Relaxed point defects in LiAg4F5 (I4)

Each is one defect in a periodic cell, named by the atoms that it adds and removes. Nearby atoms may have rearranged, and its site needn't be the most stable one. Unless it was free, the lattice is the bulk crystal's, which may come from another functional.

One F vacancy (Ag32F39Li8, charge +1), loosely relaxed in r2SCAN:
79
Lattice="-7.3907 7.3907 0 -7.3907 -7.3907 0 -7.3907 0 9.3517" pbc="T T T"
Li -7.281 0.047 0.001
Li -7.45 7.205 0.031
Ag -8.694 -3.973 0.182
Ag -6.033 -3.31 0.203
F -8.311 -1.731 0.206
Ag -10.706 -1.351 0.18
Ag -3.304 -1.292 0.185
F -5.572 -0.868 0.232
F -13.059 -0.8 0.25
Ag -11.215 1.327 0.159
Ag -3.978 1.354 0.16
F -6.323 1.809 0.197
Ag -8.69 3.294 0.201
Ag -6.038 4.162 0.204
F -8.428 5.633 0.226
F -8.745 -6.235 0.289
F -8.906 0.999 0.288
F -11.079 3.755 0.287
F -11.056 -3.711 0.403
F -12.392 2.007 2.134
Li -11.123 3.715 2.272
Ag -7.155 -5.042 2.432
Li -11.103 -3.715 2.366
F -5.37 -2.65 2.521
Ag -9.744 0.308 2.525
Ag -2.359 0.382 2.462
Ag -7.035 2.329 2.5
F -10.03 5.345 2.537
F -9.37 -4.631 2.61
F -12.836 -2.762 2.557
Ag -7.761 -2.334 2.562
F -10.14 -1.939 2.557
Ag -12.418 -0.375 2.594
Ag -5.012 -0.358 2.579
F -4.634 1.925 2.595
F -9.594 2.568 2.575
Ag -7.752 4.987 2.563
F -14.8 -0.03 2.694
F -7.369 0.019 2.802
Li -14.796 -0.014 4.678
Li -7.396 -0.008 4.752
Ag -11.428 1.326 4.753
F -13.703 1.693 4.779
Ag -8.756 3.31 4.767
Ag -13.479 4.025 4.817
Ag -10.75 6.039 4.788
Ag -11.433 -6.069 4.946
Ag -13.478 -3.382 4.901
F -15.838 -1.712 4.898
F -8.429 -1.735 4.878
Ag -10.751 -1.37 4.919
F -13.13 -1.088 4.872
F -16.482 1.011 4.877
Ag -8.765 -4.07 4.969
F -5.718 -1.066 4.951
F -9.108 0.99 4.957
F -6.342 1.699 5
F -11.115 3.675 5.054
F -11.137 -3.734 5.202
Li -11.107 3.678 7.019
Ag -15.144 -2.342 7.135
Ag -12.387 -0.358 7.142
Li -11.121 -3.68 7.199
F -17.509 -1.952 7.232
F -10.005 -2.011 7.248
Ag -19.793 -0.361 7.168
Ag -17.111 0.312 7.206
F -12.043 1.923 7.176
Ag -14.406 2.351 7.162
F -9.385 2.712 7.242
Ag -15.124 5.004 7.166
Ag -14.538 -5.022 7.269
F -12.779 -2.622 7.307
Ag -9.735 0.368 7.263
F -16.891 2.566 7.299
F -12.823 4.649 7.261
F -14.745 0.015 7.373
F -7.373 -0.017 7.451
F -12.364 -5.35 7.571

One Li vacancy (Ag32F40Li7, charge -1), relaxed in r2SCAN:
79
Lattice="-7.3907 7.3907 0 -7.3907 -7.3907 0 -7.3907 0 9.3517" pbc="T T T"
F -6.368 -5.455 0.209
Ag -8.733 -4.075 0.189
Ag -6.081 -3.26 0.202
F -8.439 -1.623 0.222
Ag -10.651 -1.308 0.204
Ag -3.31 -1.339 0.192
F -12.851 -1.023 0.213
F -5.769 -1.046 0.225
F -9.014 1.047 0.228
F -1.931 1.025 0.211
Ag -11.468 1.342 0.194
Ag -4.127 1.312 0.205
F -6.342 1.624 0.228
Ag -8.7 3.259 0.201
Ag -6.048 4.078 0.199
F -8.411 5.455 0.212
F -11.086 -3.694 0.402
F -11.086 3.698 0.4
Li -11.083 -3.693 2.383
Li -11.085 3.699 2.377
Ag -9.722 -7.049 2.537
Ag -7.732 -2.362 2.496
Ag -12.448 -0.339 2.534
Ag -5.024 -0.339 2.496
Ag -9.754 0.344 2.499
Ag -14.441 2.335 2.529
Ag -7.047 2.368 2.498
Ag -7.729 5.057 2.535
F -9.384 -4.722 2.572
F -12.781 -2.666 2.578
F -5.36 -2.668 2.582
F -10.061 -2.025 2.586
F -12.114 1.998 2.57
F -4.714 2.027 2.586
F -9.418 2.676 2.584
F -10.057 5.401 2.573
F -7.389 0.003 2.775
F -14.78 0.001 2.881
Ag -10.706 -1.333 4.847
Li -14.78 0.004 4.81
Li -7.39 0 4.842
Ag -8.721 3.32 4.846
Ag -13.447 4.073 4.847
Ag -11.463 -6.058 4.853
Ag -8.71 -4.077 4.888
Ag -13.459 -3.308 4.89
F -8.364 -1.782 4.854
F -15.786 -1.703 4.944
F -13.074 -1 4.946
F -5.611 -0.977 4.858
F -16.483 1.012 4.944
F -9.17 0.978 4.855
Ag -11.469 1.324 4.887
F -13.774 1.709 4.944
F -6.414 1.782 4.856
Ag -10.7 6.071 4.884
F -11.084 -3.695 5.059
F -11.084 3.698 5.057
F -7.39 0.002 6.841
Li -11.085 -3.694 7.039
Li -11.085 3.698 7.037
F -12.087 -5.399 7.215
Ag -14.433 -5.072 7.235
F -12.764 -2.673 7.229
Ag -15.137 -2.39 7.233
F -17.46 -2.009 7.229
F -10.08 -1.991 7.218
Ag -12.388 -0.353 7.233
Ag -19.859 -0.346 7.237
Ag -17.175 0.355 7.234
Ag -9.704 0.351 7.238
F -12.103 2.015 7.228
Ag -14.427 2.396 7.23
F -16.799 2.673 7.233
F -9.382 2.699 7.215
F -12.789 4.698 7.218
Ag -15.127 5.077 7.239
F -14.782 0.003 7.361
Li -14.782 0.001 9.346

One Ag vacancy (Ag31F40Li8, charge -1), loosely relaxed in r2SCAN:
79
Lattice="-7.3907 7.3907 0 -7.3907 -7.3907 0 -7.3907 0 9.3517" pbc="T T T"
Ag -3.323 -1.324 0.125
Li -14.781 0.05 0.132
Li -7.399 -0.017 0.131
Ag -11.498 1.359 0.132
Ag -8.712 3.351 0.093
F -6.462 -5.597 0.207
Ag -6.078 -3.377 0.193
F -8.444 -1.678 0.238
F -13.041 -0.919 0.199
F -1.797 0.92 0.163
F -6.345 1.67 0.233
F -8.36 5.653 0.206
Ag -8.713 -4.127 0.25
Ag -10.725 -1.31 0.265
F -5.714 -1.09 0.251
F -9.07 1.069 0.282
Ag -4.076 1.332 0.251
Ag -6.061 4.106 0.27
F -11.094 -3.684 0.364
F -11.067 3.713 0.41
Li -11.065 -3.67 2.377
Li -11.106 3.701 2.367
Ag -9.725 -6.953 2.531
Ag -7.751 -2.577 2.53
Ag -5.012 -0.446 2.529
Ag -12.456 -0.247 2.531
Ag -9.706 0.375 2.532
Ag -7.007 2.345 2.541
Ag -7.808 5.001 2.538
F -9.446 -4.71 2.556
F -5.5 -2.856 2.569
F -12.683 -2.542 2.568
F -9.984 -2.057 2.577
F -11.696 1.871 2.573
F -4.771 2.094 2.573
F -9.21 2.94 2.564
F -10.263 5.54 2.573
F -14.811 -0.103 2.657
F -7.354 -0.059 2.671
Li -7.39 -0.033 4.644
Li -14.77 0.072 4.584
Ag -11.449 -6.06 4.804
Ag -8.715 -4.117 4.792
Ag -13.442 -3.285 4.789
Ag -10.737 -1.321 4.791
F -9.059 1.057 4.834
F -15.747 -1.731 4.926
F -8.435 -1.659 4.921
F -5.716 -1.081 4.885
F -13.067 -0.906 4.934
F -16.53 0.922 4.943
Ag -11.498 1.348 4.947
F -6.354 1.637 4.919
F -13.851 1.775 4.909
Ag -13.466 4.01 4.88
Ag -10.705 6.069 4.943
F -11.091 -3.691 5.042
Ag -8.704 3.35 4.97
F -11.076 3.711 5.11
Li -11.093 -3.696 6.994
Ag -9.741 0.33 7.123
Li -11.097 3.696 7.117
Ag -15.132 5.034 7.146
F -12.077 -5.398 7.204
Ag -14.42 -5.028 7.169
F -12.791 -2.694 7.172
F -10.082 -2.017 7.22
Ag -19.829 -0.357 7.165
Ag -12.434 -0.367 7.249
Ag -14.432 2.354 7.236
F -16.8 2.658 7.199
Ag -15.137 -2.356 7.28
F -17.469 -1.998 7.273
Ag -17.139 0.343 7.269
F -12.106 1.991 7.262
F -9.415 2.654 7.269
F -12.789 4.705 7.308
F -7.395 0.004 7.444
F -14.784 0.004 7.496

One interstitial F atom (Ag32F41Li8, charge +1), loosely relaxed in r2SCAN:
81
Lattice="-7.3907 7.3907 0 -7.3907 -7.3907 0 -7.3907 0 9.3517" pbc="T T T"
Ag -3.523 -1.388 0.008
Ag -10.604 -1.301 0.03
Ag -4.045 1.33 0.029
Ag -6.069 -3.397 0.098
F -8.44 -1.51 0.117
F -12.715 -0.74 0.117
Ag -8.734 3.317 0.112
Ag -8.711 -4.222 0.18
Ag -11.525 1.365 0.158
F -6.306 1.695 0.191
Ag -6.075 4.269 0.196
Li -7.493 7.275 0.241
F -11.053 -3.678 0.282
F -5.813 -1.108 0.275
Li -7.359 0.096 0.276
F -8.99 1.172 0.301
F -6.616 -5.611 0.405
F -1.877 0.737 0.437
F -11.114 3.65 0.518
F -14.483 -1.343 1.724
Li -10.934 -3.656 2.27
Ag -7.895 -2.266 2.28
F -10.254 -1.798 2.423
F -9.203 -4.395 2.541
Ag -5.052 -0.638 2.525
Ag -9.787 0.528 2.52
F -4.312 1.64 2.499
Ag -6.557 2.435 2.466
Li -11.153 3.663 2.459
Ag -8.279 4.587 2.514
F -10.425 5.541 2.516
F -12.676 -3.096 2.613
F -5.561 -2.979 2.646
Ag -12.558 -0.593 2.649
F -7.345 0.2 2.554
F -11.873 1.781 2.593
Ag -9.686 -6.838 2.752
Ag -14.07 2.533 2.78
F -9.416 2.846 2.796
F -14.934 0.653 3.073
Li -7.375 0.032 4.538
F -8.277 -1.758 4.64
F -15.817 -1.679 4.718
Ag -10.704 -1.328 4.739
Ag -8.703 -4.021 4.909
Ag -13.502 -3.298 4.915
F -13.137 -1.015 4.926
F -5.681 -0.964 4.864
F -9.05 0.942 4.914
F -6.38 1.724 4.875
Ag -11.481 -6.019 4.977
F -11.101 -3.687 5.015
Li -14.793 0.059 4.951
Ag -11.365 1.349 5.01
F -11.078 3.726 5.05
Ag -10.695 6.094 5.007
F -16.56 1.113 5.091
F -13.649 1.725 5.081
Ag -13.406 4.096 5.127
Ag -8.746 3.315 5.151
Li -11.113 -3.635 6.951
F -10.135 -1.957 6.972
Ag -19.836 -0.227 7.105
Ag -15.135 5.103 7.073
Ag -14.466 -5.069 7.22
Ag -15.054 -2.335 7.238
F -17.269 -2.154 7.164
Ag -12.462 -0.248 7.157
F -14.816 0.034 7.152
Ag -9.734 0.252 7.218
Li -11.08 3.716 7.232
F -12.17 -5.249 7.295
F -12.788 -2.585 7.259
Ag -17.142 0.407 7.332
F -12.17 2.141 7.264
Ag -14.466 2.411 7.287
F -9.462 2.495 7.347
F -16.822 2.779 7.256
F -12.686 4.855 7.325
F -7.387 0.004 7.594
F -16.074 5.476 9.23

One interstitial F atom (Ag32F41Li8, charge -1), loosely relaxed in r2SCAN:
81
Lattice="-7.3907 7.3907 0 -7.3907 -7.3907 0 -7.3907 0 9.3517" pbc="T T T"
F -6.428 -5.651 0.145
Ag -8.728 3.344 0.116
Ag -6.051 4.02 0.051
Ag -8.729 -4.067 0.216
Ag -6.067 -3.435 0.218
F -8.606 -1.596 0.212
Ag -10.803 -1.323 0.238
Ag -3.138 -1.31 0.163
F -12.975 -0.924 0.188
Li -14.765 -0.019 0.186
Li -7.534 -0.001 0.227
F -1.711 0.951 0.193
F -9.101 1.091 0.214
Ag -11.477 1.348 0.166
Ag -4.043 1.328 0.165
F -6.38 1.527 0.248
F -11.086 -3.732 0.3
F -11.093 3.743 0.331
F -8.16 5.534 0.331
F -6.033 -1.196 0.368
F -14.792 0.045 2.203
Li -11.12 -3.829 2.251
Li -11.095 3.774 2.284
F -12.793 -2.851 2.362
Ag -7.684 -2.355 2.4
Ag -5.047 -0.334 2.417
Ag -9.809 0.423 2.445
F -12.195 2.188 2.396
Ag -7.05 2.447 2.428
F -9.443 -4.853 2.491
F -9.998 -2.295 2.454
Ag -12.489 -0.401 2.522
F -4.715 1.925 2.541
F -9.431 2.76 2.547
F -10.106 5.417 2.481
Ag -7.11 -5.045 2.563
F -5.359 -2.6 2.604
F -7.477 0.05 2.611
Ag -2.364 0.283 2.579
Ag -7.746 5.117 2.744
Ag -10.644 -1.454 4.36
F -13.508 -1.194 4.508
Ag -11.477 1.468 4.483
Li -7.428 0.013 4.597
Ag -8.74 -4.09 4.825
Ag -13.458 -3.385 4.822
F -8.273 -1.799 4.766
F -5.726 -0.931 4.818
F -16.483 1.004 4.85
F -6.392 1.729 4.842
Ag -13.477 4.039 4.836
Ag -10.88 6.055 4.845
Ag -11.446 -6.058 4.852
F -9.05 0.957 4.917
F -13.854 1.66 4.853
Ag -8.744 3.279 4.855
F -16.059 -1.702 4.963
F -11.093 -3.709 5.078
Li -14.846 -0.029 5.113
F -11.112 3.71 5.077
F -11.443 -0.241 5.937
Li -11.097 -3.684 7.031
Ag -14.448 -5.086 7.144
Ag -19.863 -0.299 7.133
F -14.84 -0.052 7.14
Li -11.132 3.71 7.052
F -12.842 4.794 7.15
Ag -15.165 5.009 7.145
F -12.058 -5.387 7.225
F -12.933 -2.818 7.216
Ag -15.256 -2.428 7.229
Ag -17.204 0.324 7.194
Ag -14.388 2.334 7.209
F -16.717 2.566 7.176
F -17.579 -1.947 7.274
Ag -9.728 0.44 7.268
F -12.144 2.123 7.31
F -9.389 2.831 7.263
F -10.007 -2.174 7.369
F -7.404 -0.043 7.498
Ag -12.568 -0.494 7.767

One interstitial Li atom (Ag32F40Li9, charge +1), loosely relaxed in r2SCAN:
81
Lattice="-7.3907 7.3907 0 -7.3907 -7.3907 0 -7.3907 0 9.3517" pbc="T T T"
Ag -8.783 3.408 0.013
Ag -3.358 -1.367 0.146
Li -7.391 0.004 0.082
Ag -3.993 1.308 0.131
Li -7.421 7.364 0.072
F -6.404 -5.668 0.202
Ag -8.674 -4.118 0.178
Ag -6.033 -3.362 0.175
Ag -10.819 -1.306 0.216
F -1.719 0.938 0.237
Ag -11.468 1.383 0.192
F -6.265 1.621 0.245
Ag -6.078 3.973 0.173
F -8.41 5.651 0.202
F -11.046 -3.686 0.3
F -8.562 -1.569 0.273
F -13.146 -1.087 0.311
F -5.778 -1.104 0.282
F -9.055 1.155 0.256
F -11.094 3.698 0.4
Li -10.855 -3.678 2.175
Ag -7.364 2.283 2.223
Ag -7.708 -2.349 2.416
Li -11.118 3.685 2.37
Ag -12.453 -0.403 2.517
Ag -5.005 -0.316 2.478
Ag -9.782 0.264 2.543
F -12.233 2.053 2.53
Ag -7.686 4.989 2.522
F -9.92 5.262 2.539
Ag -9.73 -7.062 2.558
F -9.223 -4.56 2.55
F -5.275 -2.565 2.631
F -10.194 -1.966 2.586
F -4.333 1.9 2.557
Ag -14.422 2.363 2.575
F -12.87 -2.974 2.659
F -14.789 -0.03 2.737
F -7.378 -0.018 2.666
F -9.637 2.507 2.662
Li -12.52 -4.406 3.7
F -6.381 1.964 4.534
Li -7.344 0.07 4.618
Li -14.779 0.072 4.727
Ag -8.756 3.316 4.75
Ag -10.686 5.951 4.705
F -8.327 -1.74 4.765
F -12.969 -0.845 4.849
Ag -11.44 1.324 4.771
Ag -13.479 4.142 4.793
Ag -10.657 -1.357 4.945
F -16.495 1.019 4.86
Ag -8.784 -4.051 4.96
F -11.326 -3.781 4.974
F -15.701 -1.688 5.018
F -5.648 -0.802 4.992
F -9.016 0.971 4.972
F -13.805 1.756 4.966
F -11.122 3.663 5.097
Ag -11.43 -6.248 5.156
Ag -13.679 -2.979 5.359
Li -11.131 -3.704 7.024
Li -11.129 3.69 7.032
Ag -14.529 -5.02 7.138
Ag -15.08 5.044 7.128
F -12.341 -5.27 7.195
F -9.92 -2.135 7.165
F -17.666 -1.894 7.175
Ag -9.741 0.343 7.181
F -12.045 1.952 7.209
Ag -14.445 2.357 7.205
F -16.973 2.541 7.193
F -9.35 2.797 7.21
F -12.866 4.631 7.233
Ag -19.83 -0.369 7.346
Ag -12.415 -0.278 7.265
Ag -17.145 0.313 7.288
F -12.578 -2.495 7.366
Ag -15.313 -2.33 7.447
F -14.78 -0.005 7.444
F -7.388 0.02 7.451

One interstitial Ag atom (Ag33F40Li8, charge +1), loosely relaxed in r2SCAN:
81
Lattice="-7.3907 7.3907 0 -7.3907 -7.3907 0 -7.3907 0 9.3517" pbc="T T T"
Li -7.398 7.389 0.013
F -9.044 1.216 0.147
F -6.257 1.6 0.114
F -6.453 -5.634 0.216
Ag -6.067 -3.367 0.161
Ag -3.347 -1.357 0.152
Ag -10.867 -1.317 0.236
F -13.096 -0.979 0.184
F -1.718 0.916 0.2
Ag -3.974 1.327 0.156
Ag -11.474 1.357 0.173
Ag -6.099 4.047 0.161
Ag -8.713 -4.147 0.312
F -8.63 -1.451 0.346
F -5.856 -1.11 0.291
F -8.347 5.71 0.275
F -11.069 -3.695 0.38
F -11.096 3.684 0.427
Ag -7.617 2.209 1.857
Li -10.946 -3.685 2.309
Li -11.139 3.67 2.365
F -12.736 -2.703 2.486
F -5.371 -2.66 2.546
Ag -7.714 -2.346 2.454
Ag -5.019 -0.405 2.512
Ag -12.452 -0.318 2.462
Ag -2.339 0.277 2.513
F -4.456 1.819 2.514
F -12.243 2.032 2.541
Ag -7.756 4.952 2.483
F -10.032 5.282 2.548
Ag -7.083 -5.048 2.562
F -9.343 -4.705 2.599
F -10.073 -2.027 2.6
Ag -9.781 0.24 2.559
F -7.369 0.039 2.726
F -9.651 2.522 2.721
F -14.78 -0.072 2.752
Ag -13.342 -4.374 3.742
Li -7.36 -0.082 4.671
Li -14.767 0.05 4.712
F -8.403 -1.697 4.801
F -12.885 -0.715 4.845
Ag -11.381 1.374 4.759
Ag -8.638 3.312 4.78
Ag -13.417 3.975 4.783
Ag -10.696 6.027 4.756
Ag -8.762 -4.04 4.872
F -15.659 -1.762 4.94
Ag -10.653 -1.322 4.945
F -5.701 -1.182 4.933
F -16.464 0.943 4.855
F -13.829 1.756 4.949
F -11.283 -3.657 5.049
F -8.958 1.039 4.966
Ag -11.291 -6.099 5.061
F -6.224 1.383 5.071
F -11.011 3.695 5.074
Ag -13.649 -2.677 5.701
Li -11.034 -3.685 7.003
Li -11.098 3.704 7.007
Ag -14.979 5.071 7.039
Ag -19.832 -0.347 7.14
Ag -9.708 0.371 7.149
F -16.882 2.566 7.07
Ag -14.449 -4.999 7.162
F -9.801 -2.102 7.234
F -17.717 -1.871 7.184
F -11.993 1.975 7.161
Ag -14.413 2.336 7.189
F -12.197 -5.233 7.305
Ag -12.377 -0.217 7.341
Ag -17.147 0.331 7.28
F -9.308 2.834 7.267
F -12.816 4.594 7.283
F -14.773 -0.112 7.36
F -7.374 0.031 7.428
F -12.361 -2.446 7.512
Ag -15.495 -2.386 7.626
Ag -16.242 3.563 9.128
Li -14.786 -0.022 9.329

F in place of one Li atom (Ag32F41Li7, charge +2), loosely relaxed in r2SCAN:
80
Lattice="-7.3907 7.3907 0 -7.3907 -7.3907 0 -7.3907 0 9.3517" pbc="T T T"
Ag -5.949 -3.113 0.135
F -6.944 -5.205 0.216
F -8.256 -1.848 0.176
Ag -3.511 -1.346 0.17
F -12.932 -0.77 0.196
F -5.71 -0.791 0.22
F -1.459 -0.788 0.214
Ag -12.172 1.285 0.198
Ag -4.632 1.451 0.202
F -2.52 1.554 0.217
F -6.765 1.783 0.205
Ag -5.528 4.231 0.25
Ag -8.803 -4.014 0.291
Ag -10.576 -1.075 0.31
F -9.215 0.643 0.275
Ag -8.886 2.769 0.28
F -11.09 3.281 0.325
F -10.873 -3.398 0.483
Ag -2.178 0.309 2.3
Li -11.135 3.573 2.332
Ag -7.784 5.132 2.345
F -5.3 -2.595 2.447
F -9.995 5.139 2.42
F -12.872 -2.67 2.529
F -4.646 2.059 2.48
Ag -7.627 -2.314 2.592
Ag -4.967 -0.266 2.564
F -12.326 2.037 2.603
Ag -7.047 2.424 2.606
F -9.294 -4.646 2.667
F -9.993 -1.972 2.695
Ag -12.391 -0.353 2.714
Ag -14.511 2.348 2.732
F -9.568 2.403 2.678
Li -10.988 -3.668 2.754
F -14.664 -0.002 2.849
F -7.351 0.05 2.819
Ag -9.7 0.216 2.763
Ag -10.655 6.059 4.611
Ag -8.736 3.368 4.696
Ag -11.343 -6.051 4.845
F -11.074 -3.67 4.81
F -5.536 -1.057 4.822
Li -14.745 -0.034 4.785
F -16.425 1.041 4.799
F -6.236 1.752 4.768
Ag -13.405 4.031 4.787
Ag -13.435 -3.347 4.906
F -8.251 -1.752 4.948
F -15.839 -1.68 4.905
F -13.093 -1.137 4.94
Li -7.287 0.035 4.871
Ag -11.354 1.375 4.876
Ag -8.716 -4.042 5.006
F -13.597 1.575 5.031
Ag -10.638 -1.315 5.074
F -9.135 1.001 5.138
F -11.08 3.745 5.056
F -7.198 0.099 6.84
Li -11.012 3.761 6.967
Ag -14.444 -4.99 7.06
Ag -15.108 -2.307 7.107
Ag -19.763 -0.42 7.093
Ag -12.331 -0.289 7.107
Ag -17.113 0.307 7.053
Ag -14.361 2.432 7.088
F -12.244 -5.326 7.195
Li -11.092 -3.769 7.178
F -10.039 -2.137 7.244
F -16.842 2.505 7.201
F -9.191 3.026 7.165
Ag -15.204 5.233 7.212
F -12.655 -2.559 7.293
F -17.696 -1.828 7.276
F -14.753 0.027 7.348
F -11.872 1.992 7.293
F -12.953 4.539 7.275
Ag -9.502 0.429 7.514
Li -14.848 -0.081 9.297
F -14.98 4.416 9.275

F in place of one Li atom (Ag32F41Li7, charge -2), relaxed in r2SCAN:
80
Lattice="-7.3907 7.3907 0 -7.3907 -7.3907 0 -7.3907 0 9.3517" pbc="T T T"
Ag -8.736 -4.097 0.117
Ag -10.396 -1.304 0.139
F -5.754 -0.996 0.148
Ag -8.673 3.402 0.138
F -6.427 -5.493 0.15
Ag -6.113 -3.282 0.195
F -8.238 -1.647 0.176
Ag -3.541 -1.339 0.238
F -1.877 1.041 0.208
F -8.909 1.127 0.19
Ag -4.081 1.346 0.228
Ag -11.447 1.428 0.186
F -6.293 1.683 0.192
Ag -5.979 4.218 0.193
F -11.083 -3.674 0.393
F -11.122 3.675 0.476
F -12.341 -0.653 0.635
F -8.914 5.503 0.748
Li -11.09 -3.666 2.367
Ag -9.788 0.455 2.377
Ag -7.074 2.414 2.386
F -9.43 -4.8 2.547
Ag -7.783 -2.413 2.522
Ag -5.062 -0.358 2.511
Ag -2.355 0.278 2.479
F -4.783 2.129 2.529
Ag -14.411 2.292 2.471
Li -11.111 3.746 2.527
F -5.563 -2.822 2.585
F -12.74 -2.607 2.622
F -10.012 -2.062 2.566
F -7.411 0.01 2.648
F -12.013 1.994 2.634
F -9.344 2.895 2.582
Ag -7.782 5.086 2.684
Ag -12.467 -0.289 2.887
F -10.49 5.561 2.93
F -14.831 0.033 2.997
Ag -11.497 -6.097 4.699
Li -7.417 0.043 4.712
F -9.253 0.925 4.671
F -6.453 1.795 4.723
Ag -8.674 -4.15 4.773
Ag -13.423 -3.358 4.811
F -8.399 -1.775 4.828
Ag -10.712 -1.329 4.801
F -5.681 -0.941 4.792
Li -14.882 0.013 4.934
Ag -8.693 3.272 4.922
F -11.04 -3.696 5.006
F -15.862 -1.7 4.954
F -16.578 0.969 5.039
Ag -11.486 1.326 5.019
F -13.818 1.718 4.965
F -11.042 3.642 4.999
Ag -13.421 4.095 4.964
F -13.209 -1.07 5.088
Ag -10.803 6.057 5.272
F -7.456 0.176 6.605
Li -11.077 -3.731 6.948
Ag -7.879 -2.29 7.032
F -11.987 -5.474 7.085
Ag -14.999 -2.357 7.145
Li -10.999 3.631 7.067
F -12.508 4.743 7.103
Ag -14.371 -5.046 7.185
F -12.767 -2.799 7.231
F -10.251 -1.973 7.206
Ag -12.388 -0.342 7.213
F -9.418 2.522 7.17
F -16.745 2.8 7.2
F -17.225 -2.222 7.32
F -14.803 0.072 7.319
Ag -9.673 0.252 7.293
Ag -17.234 0.423 7.314
F -12.126 2.049 7.259
Ag -14.395 2.491 7.276
Ag -20.001 -0.352 7.395
F -14.28 6.011 8.703
Li -14.734 0.071 9.331

F in place of one Li atom (Ag32F41Li7, charge -1, atomic moments summing to 1 μB), loosely relaxed in r2SCAN:
80
Lattice="-7.3907 7.3907 0 -7.3907 -7.3907 0 -7.3907 0 9.3517" pbc="T T T"
Ag -8.747 -4.121 0.085
F -5.75 -0.923 0.146
Ag -6.076 3.89 0.101
F -6.382 -5.436 0.166
F -8.338 -1.756 0.176
F -9.137 0.946 0.206
F -1.904 1.049 0.209
Ag -4.133 1.333 0.187
F -6.437 1.672 0.243
Ag -8.724 3.216 0.236
Ag -6.165 -3.192 0.265
Ag -3.522 -1.336 0.25
Ag -11.468 1.741 0.342
F -8.801 5.482 0.27
F -11.098 -3.713 0.406
F -11.516 -0.207 1.085
Li -11.133 -3.659 2.348
Ag -7.812 5.078 2.435
Ag -7.08 -5.068 2.54
F -9.38 -4.745 2.544
F -12.932 -2.772 2.538
F -5.38 -2.562 2.52
Ag -7.814 -2.379 2.509
Ag -5.062 -0.26 2.517
Ag -2.385 0.338 2.506
F -4.737 2.056 2.541
Ag -7.129 2.374 2.546
F -9.52 2.754 2.528
Ag -9.765 0.345 2.602
F -12.199 2.175 2.608
F -10.11 -2.088 2.666
F -10.135 5.437 2.678
F -7.404 -0.015 2.764
F -14.886 0.006 2.936
Li -11.134 3.781 2.857
Ag -12.582 -0.418 3.031
Ag -11.445 -6.024 4.793
Ag -8.757 -4.025 4.836
Li -7.372 0.007 4.849
F -9.125 1.007 4.794
F -6.407 1.764 4.837
Ag -8.712 3.353 4.847
Ag -13.5 4.099 4.777
Ag -13.454 -3.396 4.867
F -15.951 -1.653 4.947
Ag -10.609 -1.348 4.859
F -5.563 -0.874 4.851
Li -14.911 0.007 4.892
Ag -11.415 1.313 4.912
F -13.692 1.586 4.942
F -11.1 3.672 4.854
F -8.201 -1.814 4.957
F -16.486 1.106 4.991
Ag -10.764 6.113 5.037
F -11.11 -3.674 5.118
F -13.323 -1.145 5.064
F -7.424 0.075 6.801
Li -11.105 3.561 6.88
F -12.681 4.639 6.968
Li -11.09 -3.655 7.149
Ag -15.059 -2.371 7.118
F -10.16 -1.901 7.143
Ag -12.443 -0.346 7.135
Ag -14.439 2.469 7.078
F -9.469 2.505 7.115
F -11.987 -5.488 7.198
Ag -14.411 -5.059 7.228
F -17.336 -2.338 7.172
Ag -17.253 0.499 7.226
F -16.707 2.849 7.245
F -12.821 -2.718 7.269
Ag -19.956 -0.372 7.309
F -14.89 0.048 7.331
Ag -9.741 0.288 7.266
F -12.163 2 7.261
Ag -15.123 5.182 7.464
Ag -18.089 -1.53 9.016
F -11.133 -3.601 9.222
F -13.495 5.982 9.17
Li -14.865 0.005 9.3

F in place of one Ag atom (Ag31F41Li8, charge -2), loosely relaxed in r2SCAN:
80
Lattice="-7.3907 7.3907 0 -7.3907 -7.3907 0 -7.3907 0 9.3517" pbc="T T T"
Li -7.414 0.018 0.057
F -1.735 0.777 0.145
Ag -11.467 1.346 0.126
Ag -8.673 3.332 0.088
F -8.294 5.595 0.09
Ag -10.71 -1.308 0.241
Ag -3.29 -1.32 0.2
F -13.044 -1.072 0.205
F -5.688 -0.965 0.24
Ag -4.068 1.33 0.233
F -6.422 1.696 0.206
Ag -6.047 4.024 0.193
F -8.424 -1.615 0.266
F -9.126 1.072 0.266
Ag -8.684 -4.267 0.384
F -11.08 -3.695 0.37
Ag -6.018 -3.361 0.37
F -11.011 3.71 0.356
F -7.148 -4.37 2.169
Li -10.964 3.733 2.329
Li -11.178 -3.622 2.355
Ag -9.702 -6.977 2.544
Ag -12.517 -0.182 2.482
F -4.913 2.015 2.524
Ag -7.103 2.342 2.548
Ag -7.678 4.992 2.501
F -9.917 5.535 2.537
F -9.764 -4.781 2.645
F -12.764 -2.584 2.618
F -5.052 -2.545 2.606
Ag -7.788 -2.311 2.614
F -10.155 -1.959 2.564
Ag -5.017 -0.31 2.558
Ag -9.791 0.428 2.581
F -11.725 1.973 2.579
F -9.254 2.885 2.597
F -14.808 -0.105 2.766
F -7.448 -0.015 2.778
Ag -13.418 3.989 4.615
Ag -8.7 -4.126 4.657
Li -14.777 0.034 4.668
Ag -11.426 -6.042 4.768
Ag -10.812 -1.31 4.811
Li -7.415 0.028 4.801
Ag -10.733 6.051 4.838
Ag -13.456 -3.313 4.883
F -8.553 -1.563 4.907
F -5.759 -1.059 4.92
F -9.082 1.146 4.913
Ag -11.493 1.353 4.938
F -13.795 1.72 4.927
F -6.37 1.686 4.931
F -15.753 -1.747 5.016
F -13.083 -0.966 4.983
F -16.478 0.927 4.975
Ag -8.708 3.393 5.015
F -11.093 -3.677 5.066
F -11.071 3.708 5.155
Li -11.071 -3.708 7.019
Ag -15.172 4.983 6.998
F -11.976 -5.453 7.117
Ag -9.778 0.363 7.138
Li -11.117 3.701 7.127
Ag -14.382 -5.019 7.208
F -10.151 -1.987 7.238
Ag -19.819 -0.403 7.179
Ag -17.159 0.356 7.226
Ag -14.409 2.36 7.154
F -16.746 2.712 7.16
F -12.843 4.65 7.233
F -12.833 -2.8 7.318
F -17.539 -1.982 7.259
Ag -12.432 -0.425 7.276
F -7.414 -0.039 7.254
F -12.078 1.98 7.293
Ag -15.193 -2.392 7.4
F -9.406 2.703 7.389
F -14.795 -0.001 7.456
F -13.709 -5.853 9.328
Li -14.749 7.323 9.305
